Relaxed point defects in C2PF6 (P-1)

Each is one defect in a periodic cell, named by the atoms that it adds and removes. Nearby atoms may have rearranged, and its site needn't be the most stable one. Unless it was free, the lattice is the bulk crystal's, which may come from another functional.

O in place of one F atom (C20F59OP10, charge -1), loosely relaxed in r2SCAN+rVV10:
90
Lattice="7.3623 -3.2237 -6.863 8.791 6.8062 0.0575 8.7553 -2.8519 7.3787" pbc="T T T"
F 14.364 2.138 -6.422
F 10.924 0.658 -5.761
F 11.264 -2.039 -5.374
C 14.733 1.443 -5.32
F 8.212 -3.406 -5.179
F 13.796 0.455 -5.172
C 7.1 -2.77 -4.443
P 9.775 2.357 -3.903
P 14.726 2.598 -3.811
P 10.824 -4.105 -3.716
O 7.434 -2.016 -3.529
F 12.443 -1.999 -3.537
F 4.723 -0.953 -3.037
F 9.869 -0.774 -2.98
F 14.798 -0.627 -2.876
P 6.448 1.085 -2.924
P 11.452 1.345 -2.808
P 16.337 1.54 -2.704
C 5.271 -0.156 -2.096
C 10.334 0.039 -2.008
C 15.281 0.192 -1.9
C 20.251 0.324 -1.799
F 7.435 3.191 -1.585
F 4.233 0.42 -1.422
C 6.476 2.253 -1.409
F 12.375 3.46 -1.423
F 8.573 -3.259 -1.278
F 13.504 -3.068 -1.266
F 9.263 0.517 -1.326
C 11.456 2.484 -1.279
F 9.811 5.789 -1.319
F 5.934 -0.916 -1.215
F 14.208 0.625 -1.188
C 12.574 -4.039 -1.105
F 11.047 -0.715 -1.145
F 16.015 -0.581 -1.068
F 19.19 0.772 -1.09
C 16.39 2.619 -1.138
F 10.277 3.081 -0.992
F 11.412 -3.432 -0.782
F 15.242 3.251 -0.81
F 16.41 -3.296 -0.683
F 6.816 1.532 -0.317
F 11.811 1.749 -0.198
F 16.711 1.822 -0.079
F 12.949 -4.79 -0.05
F 11.946 5.514 0.573
F 8.12 -1.128 0.657
F 13.091 -1.006 0.771
F 18.126 -0.857 0.87
F 8.535 4.037 1.245
F 9.661 -2.475 1.414
F 13.427 4.157 1.416
F 14.67 -2.336 1.462
F 8.918 1.312 1.617
C 8.492 -1.872 1.721
F 5.665 -0.074 1.673
C 12.252 4.79 1.667
F 15.138 -5.028 1.842
C 13.505 -1.767 1.812
F 10.704 0.082 1.791
F 13.906 1.409 1.751
F 11.312 3.832 1.806
C 18.503 -1.609 1.933
F 15.716 0.21 1.925
F 18.843 1.61 1.852
F 16.357 3.964 1.94
F 12.592 -2.753 1.973
F 20.649 0.403 1.962
F 17.588 -2.583 2.087
C 4.592 0.417 2.346
C 9.632 0.559 2.471
C 14.632 0.659 2.602
C 19.595 0.85 2.676
P 8.524 -0.758 3.265
P 13.535 -0.678 3.375
F 10.108 1.373 3.446
F 15.087 1.481 3.583
F 20.077 1.663 3.651
F 12.406 2.735 4.087
F 17.404 2.857 4.214
P 10.179 -1.809 4.349
P 13.957 4.891 4.264
C 17.856 3.683 5.198
F 11.149 0.275 5.723
F 7.982 -2.648 5.789
C 10.211 -0.69 5.891
F 13.633 2.789 5.891
F 14.082 0.054 6.255
F 10.572 -1.425 6.957

O in place of one F atom (C20F59OP10, atomic moments summing to 0.5 μB), loosely relaxed in r2SCAN+rVV10:
90
Lattice="7.3623 -3.2237 -6.863 8.791 6.8062 0.0575 8.7553 -2.8519 7.3787" pbc="T T T"
F 14.165 2.038 -6.269
F 10.966 0.689 -5.747
F 11.289 -2.083 -5.383
F 8.142 -3.268 -5.349
C 14.562 1.284 -5.213
F 13.713 0.23 -5.148
C 7.412 -2.245 -4.898
O 7.563 -1.701 -3.862
P 9.789 2.398 -3.901
P 10.871 -4.132 -3.718
P 14.49 2.362 -3.651
F 12.532 -2.053 -3.588
F 4.835 -0.971 -3.046
F 10.01 -0.758 -3.035
P 6.45 1.159 -2.911
P 11.498 1.428 -2.82
F 14.797 -0.87 -2.72
P 16.174 1.402 -2.641
C 5.344 -0.155 -2.093
C 10.465 0.043 -2.042
C 15.259 -0.009 -1.777
C 20.187 0.313 -1.78
F 7.438 3.242 -1.551
F 4.293 0.346 -1.396
C 6.494 2.288 -1.378
F 17.117 3.543 -1.367
F 12.349 3.558 -1.426
F 9.838 5.77 -1.359
F 13.488 -3.094 -1.252
F 9.39 0.466 -1.337
C 11.478 2.538 -1.27
F 6.065 -0.91 -1.246
F 11.223 -0.706 -1.223
C 12.563 -4.065 -1.086
F 19.096 0.808 -1.148
C 16.237 2.543 -1.127
F 16.08 -0.694 -0.96
F 14.193 0.388 -1.042
F 10.279 3.073 -0.964
F 20.871 -0.428 -0.889
F 11.397 -3.463 -0.772
F 15.065 3.115 -0.773
F 16.399 -3.342 -0.687
F 6.861 1.545 -0.31
F 11.887 1.807 -0.211
F 16.687 1.847 -0.058
F 12.94 -4.805 -0.02
F 8.146 -1.142 0.613
F 11.889 5.484 0.609
F 12.962 -1.01 0.834
F 18.193 -0.813 0.858
F 8.427 4.026 1.341
F 9.682 -2.484 1.381
F 14.682 -2.205 1.429
F 13.393 4.108 1.387
F 15.241 -4.835 1.578
F 5.678 -0.145 1.611
F 8.87 1.316 1.611
C 8.509 -1.886 1.679
F 13.925 1.419 1.741
C 12.243 4.747 1.687
C 13.488 -1.728 1.847
F 10.675 0.11 1.761
F 18.848 1.645 1.842
C 18.551 -1.56 1.923
F 11.288 3.807 1.866
F 16.373 3.947 1.886
F 12.677 -2.791 2.048
F 15.749 0.263 2.023
F 20.673 0.469 1.997
F 17.62 -2.533 2.061
C 4.643 0.367 2.318
C 9.601 0.563 2.451
C 14.625 0.704 2.641
C 19.595 0.912 2.685
P 8.504 -0.776 3.23
P 13.521 -0.638 3.41
F 10.069 1.374 3.433
F 15.018 1.553 3.626
F 20.052 1.739 3.659
F 12.381 2.704 4.106
F 17.408 2.844 4.188
P 10.191 -1.821 4.314
P 13.953 4.843 4.293
C 17.873 3.666 5.163
F 11.122 0.29 5.687
C 10.213 -0.695 5.849
F 16.796 4.129 5.842
F 14.095 0.063 6.312
F 10.609 -1.431 6.917

O in place of one F atom (C20F59OP10, charge +1), loosely relaxed in r2SCAN+rVV10:
90
Lattice="7.3623 -3.2237 -6.863 8.791 6.8062 0.0575 8.7553 -2.8519 7.3787" pbc="T T T"
F 13.586 1.791 -6.168
F 11.022 0.835 -5.889
F 16.536 3.286 -5.363
C 14.04 1.137 -5.09
C 7.384 -2.322 -4.96
F 13.31 0.015 -4.921
O 7.852 -1.783 -4.019
F 12.899 -2.35 -3.914
P 9.964 2.474 -3.925
P 10.868 -4.025 -3.689
P 13.942 2.31 -3.578
F 10.702 -0.62 -3.409
F 5.053 -1.118 -3.059
P 6.503 1.121 -2.907
P 11.808 1.757 -2.899
F 14.761 -0.949 -2.573
P 15.733 1.527 -2.546
C 11.179 0.02 -2.334
C 5.47 -0.25 -2.102
F 12.122 -0.704 -1.754
C 20.092 0.343 -1.81
C 15.272 -0.083 -1.67
F 7.458 3.216 -1.553
F 10.168 0.23 -1.474
F 13.492 -3.085 -1.358
F 4.367 0.162 -1.433
C 6.528 2.245 -1.365
F 18.963 0.872 -1.269
F 16.662 3.68 -1.322
F 12.373 3.836 -1.342
F 6.238 -0.944 -1.245
C 11.701 2.685 -1.231
C 12.616 -4.087 -1.113
F 16.373 -0.619 -1.132
C 15.9 2.62 -1.002
F 10.434 2.949 -0.9
F 20.719 -0.348 -0.839
F 11.466 -3.517 -0.686
F 16.378 -3.335 -0.672
F 14.37 0.096 -0.689
F 14.756 3.069 -0.458
F 6.913 1.527 -0.287
F 12.257 1.914 -0.288
F 13.113 -4.817 -0.093
F 16.556 1.889 -0.078
F 8.321 -0.979 0.578
F 11.606 5.423 0.739
F 12.768 -1.08 0.945
F 18.168 -0.672 0.885
F 14.69 -2.041 1.317
F 5.551 -0.584 1.331
F 4.093 1.036 1.312
F 9.82 -2.358 1.353
F 7.95 4.003 1.539
C 8.63 -1.777 1.624
F 12.891 3.869 1.57
F 15.149 -4.739 1.664
F 7.702 -2.76 1.677
F 10.686 0.291 1.824
F 20.534 0.813 1.811
F 13.955 1.349 1.771
F 8.844 1.449 1.753
C 13.497 -1.736 1.871
C 18.619 -1.464 1.873
F 18.597 1.798 1.928
C 11.904 4.741 1.87
F 12.855 -2.899 2.126
F 17.722 -2.443 2.07
C 4.74 0.162 2.109
F 15.825 0.317 2.203
F 10.814 4.009 2.2
C 9.6 0.659 2.543
C 19.516 1.133 2.629
C 14.63 0.697 2.734
P 8.538 -0.757 3.229
P 13.549 -0.685 3.459
F 10.043 1.416 3.575
F 20.005 1.938 3.604
F 14.913 1.584 3.717
F 12.336 2.681 4.109
F 17.367 2.918 4.135
P 10.198 -1.787 4.326
P 13.905 4.829 4.272
C 17.887 3.667 5.142
F 11.128 0.248 5.811
C 10.187 -0.715 5.902
F 18.625 2.844 5.919
F 16.849 4.102 5.89
F 14.122 0.007 6.323
F 10.514 -1.494 6.97

One interstitial H atom (C20F60HP10, charge +1), loosely relaxed in r2SCAN+rVV10:
91
Lattice="7.3623 -3.2237 -6.863 8.791 6.8062 0.0575 8.7553 -2.8519 7.3787" pbc="T T T"
F 14.492 2.274 -6.367
F 11.067 0.73 -5.879
F 11.154 -2.118 -5.375
F 13.987 0.455 -5.273
C 14.879 1.479 -5.346
F 8.19 -3.342 -5.151
F 6.42 -2.034 -5.063
C 7.166 -2.933 -4.338
P 9.811 2.325 -3.989
P 10.875 -4.206 -3.716
P 14.814 2.471 -3.73
F 12.401 -2.027 -3.585
H 7.603 -2.411 -3.479
F 7.246 0.653 -3.409
F 4.587 -0.997 -3.018
F 9.731 -0.813 -2.997
P 11.427 1.257 -2.85
F 14.778 -0.744 -2.823
P 16.4 1.35 -2.627
C 5.107 -0.234 -2.055
C 10.253 0.003 -2.039
C 15.234 0.08 -1.845
C 20.347 0.27 -1.778
F 7.428 3.183 -1.601
F 12.421 3.349 -1.491
F 8.501 -3.273 -1.428
F 6.001 -0.942 -1.362
F 9.197 0.545 -1.376
F 13.511 -3.063 -1.306
C 6.453 2.329 -1.315
C 11.458 2.413 -1.332
F 10.921 -0.769 -1.168
F 4.143 0.22 -1.249
F 14.149 0.583 -1.207
C 12.612 -4.057 -1.121
F 19.256 0.702 -1.114
C 16.429 2.51 -1.122
F 10.303 3.064 -1.077
F 15.906 -0.671 -0.95
F 11.433 -3.479 -0.804
F 15.247 3.08 -0.789
F 16.39 -3.307 -0.695
F 6.836 1.51 -0.336
F 11.769 1.689 -0.235
F 13.016 -4.771 -0.048
F 16.879 1.845 -0.04
F 8.138 -1.095 0.596
F 11.8 5.378 0.619
F 13.008 -1.077 0.693
F 18.176 -0.876 0.786
F 8.707 4.16 1.186
F 13.462 4.154 1.32
F 9.642 -2.477 1.364
F 14.527 -2.385 1.561
F 5.619 -0.072 1.598
F 8.974 1.355 1.623
C 8.481 -1.857 1.661
F 13.968 1.472 1.655
C 12.269 4.682 1.679
C 13.341 -1.796 1.774
C 18.619 -1.609 1.829
F 10.726 0.072 1.793
F 18.963 1.561 1.775
F 15.636 0.09 1.885
F 11.424 3.654 1.901
F 16.326 3.996 1.856
F 12.421 -2.745 1.977
F 17.764 -2.65 1.978
F 20.804 0.442 2.094
C 4.556 0.368 2.32
C 9.647 0.56 2.47
C 14.607 0.679 2.516
C 19.657 0.849 2.68
P 8.493 -0.748 3.212
P 13.318 -0.543 3.24
F 10.133 1.331 3.475
F 15.101 1.426 3.527
F 19.993 1.691 3.692
F 12.557 2.618 4.132
F 17.353 2.842 4.122
P 10.131 -1.821 4.315
P 14.031 4.844 4.261
P 14.723 -1.592 4.565
C 17.82 3.639 5.117
F 11.157 0.172 5.766
F 16.749 4.115 5.789
C 10.161 -0.747 5.885
F 13.742 2.793 5.954
F 18.527 2.871 5.961
F 14.093 0.125 6.416
F 10.464 -1.529 6.941

One interstitial H atom (C20F60HP10, charge -1), loosely relaxed in r2SCAN+rVV10:
91
Lattice="7.3623 -3.2237 -6.863 8.791 6.8062 0.0575 8.7553 -2.8519 7.3787" pbc="T T T"
F 14.27 2.347 -6.396
F 10.909 0.559 -5.713
F 6.46 -2.059 -5.41
C 14.824 1.626 -5.399
F 8.877 -0.018 -5.194
F 14.061 0.517 -5.225
F 8.313 -3.164 -4.973
C 7.121 -2.738 -4.427
P 9.658 2.149 -3.811
P 14.785 2.65 -3.798
P 10.933 -4.232 -3.727
F 12.684 -2.205 -3.704
H 7.353 -2.052 -3.603
F 4.573 -0.972 -3.295
F 10.181 -0.903 -2.957
P 6.488 0.879 -2.914
P 11.556 1.387 -2.898
F 14.77 -0.6 -2.772
P 16.399 1.522 -2.729
C 5.093 -0.253 -2.253
F 7.641 -0.093 -2.095
C 10.812 -0.125 -2.033
C 15.301 0.25 -1.855
C 20.239 0.226 -1.754
F 8.519 -3.074 -1.614
F 4.036 0.363 -1.648
F 11.82 -0.858 -1.52
F 7.494 2.934 -1.48
F 12.367 3.533 -1.519
F 5.53 -1.165 -1.357
C 6.449 2.06 -1.398
C 11.529 2.487 -1.337
F 13.498 -3.171 -1.248
C 16.479 2.702 -1.247
C 12.568 -4.135 -1.092
F 19.184 0.719 -1.056
F 14.278 0.761 -1.142
F 16.061 -0.479 -1.013
F 9.953 0.135 -1.039
F 10.322 2.997 -1.004
F 15.305 3.245 -0.867
F 11.391 -3.525 -0.825
F 16.405 -3.234 -0.768
F 11.984 1.787 -0.276
F 6.618 1.378 -0.24
F 16.992 2.06 -0.179
F 12.91 -4.858 -0.005
F 8.124 -1.096 0.572
F 11.821 5.397 0.62
F 13.088 -0.861 0.693
F 17.977 -1.1 0.961
F 8.676 4.431 1.044
F 13.378 4.036 1.315
F 9.597 -2.492 1.366
F 3.988 1.019 1.432
F 14.505 -2.304 1.471
F 5.682 -0.349 1.503
C 8.443 -1.846 1.646
F 10.549 0.213 1.671
F 8.738 1.42 1.657
C 12.237 4.655 1.673
F 12.379 -2.582 1.83
C 13.361 -1.632 1.782
F 13.964 1.512 1.812
F 16.273 4.018 1.843
F 20.365 0.417 1.945
F 18.446 1.44 1.94
F 11.308 3.697 1.887
C 18.448 -1.809 2.013
F 15.658 0.186 2.062
C 4.71 0.225 2.244
C 9.515 0.628 2.426
C 14.536 0.651 2.697
C 19.299 0.747 2.715
P 8.457 -0.745 3.2
P 13.362 -0.641 3.369
F 10.016 1.401 3.428
F 14.995 1.428 3.728
F 19.754 1.592 3.677
F 12.375 2.645 4.143
F 17.264 2.976 4.178
P 10.164 -1.764 4.263
P 14.011 4.744 4.302
C 9.029 -3.054 5.086
F 11.16 0.283 5.698
F 8.009 -2.555 5.828
C 10.2 -0.654 5.814
F 18.539 2.947 5.948
F 13.592 2.688 5.954
F 14.09 -0.035 6.147
F 10.507 -1.425 6.883

One interstitial H atom (C20F60HP10, atomic moments summing to 0.5 μB), loosely relaxed in r2SCAN+rVV10:
91
Lattice="7.3623 -3.2237 -6.863 8.791 6.8062 0.0575 8.7553 -2.8519 7.3787" pbc="T T T"
F 14.432 2.291 -6.394
F 10.973 0.631 -5.803
F 11.242 -2.127 -5.385
C 14.863 1.519 -5.374
F 14.003 0.474 -5.265
F 6.424 -2.059 -5.23
F 8.245 -3.297 -5.117
C 7.154 -2.868 -4.4
P 9.749 2.235 -3.895
P 14.812 2.536 -3.771
P 10.891 -4.193 -3.723
H 7.513 -2.272 -3.553
F 12.539 -2.088 -3.629
F 4.538 -0.909 -3.17
F 10.042 -0.867 -2.916
P 6.305 1.067 -2.895
P 11.55 1.341 -2.874
F 14.774 -0.681 -2.823
P 16.406 1.415 -2.676
F 7.593 0.122 -2.611
C 5.083 -0.185 -2.163
C 10.626 -0.056 -1.991
C 15.266 0.144 -1.863
C 20.27 0.26 -1.759
F 8.512 -3.201 -1.499
F 4.077 0.407 -1.483
F 7.514 3.047 -1.532
F 12.438 3.489 -1.528
C 6.498 2.177 -1.365
C 11.541 2.494 -1.351
F 13.475 -3.093 -1.263
F 5.693 -1.043 -1.333
F 11.513 -0.802 -1.309
F 14.206 0.656 -1.197
C 16.444 2.582 -1.178
C 12.576 -4.087 -1.092
F 9.678 0.338 -1.119
F 19.208 0.725 -1.06
F 10.353 3.069 -1.064
F 15.966 -0.608 -0.992
F 11.392 -3.515 -0.784
F 15.265 3.148 -0.837
F 16.339 -3.304 -0.723
F 6.787 1.41 -0.297
F 11.927 1.79 -0.265
F 16.905 1.922 -0.099
F 12.97 -4.812 -0.022
F 8.059 -1.122 0.584
F 11.842 5.429 0.607
F 13.128 -0.927 0.697
F 18.058 -0.996 0.89
F 8.699 4.229 1.14
F 13.441 4.132 1.321
F 9.558 -2.505 1.356
F 14.493 -2.375 1.579
F 5.646 -0.174 1.558
F 8.832 1.382 1.624
C 8.405 -1.87 1.656
F 10.59 0.099 1.673
C 12.268 4.703 1.665
C 13.349 -1.683 1.792
F 13.887 1.541 1.778
F 18.713 1.488 1.832
F 12.348 -2.588 1.874
C 18.529 -1.717 1.932
F 15.584 0.19 1.914
F 11.377 3.707 1.861
F 16.245 3.99 1.871
F 20.6 0.419 2.015
F 17.686 -2.761 2.113
C 4.626 0.328 2.295
C 9.559 0.569 2.413
C 14.534 0.698 2.604
C 19.487 0.797 2.687
P 8.441 -0.748 3.198
P 13.335 -0.576 3.332
F 10.089 1.327 3.409
F 15.049 1.439 3.622
F 19.88 1.652 3.666
F 12.421 2.657 4.143
F 17.321 2.872 4.125
P 10.121 -1.802 4.277
P 13.989 4.813 4.292
C 17.803 3.674 5.108
F 11.094 0.228 5.73
C 10.13 -0.715 5.847
F 16.738 4.144 5.799
F 13.648 2.74 5.947
F 18.52 2.904 5.945
F 14.14 0.033 6.285
F 10.451 -1.491 6.904
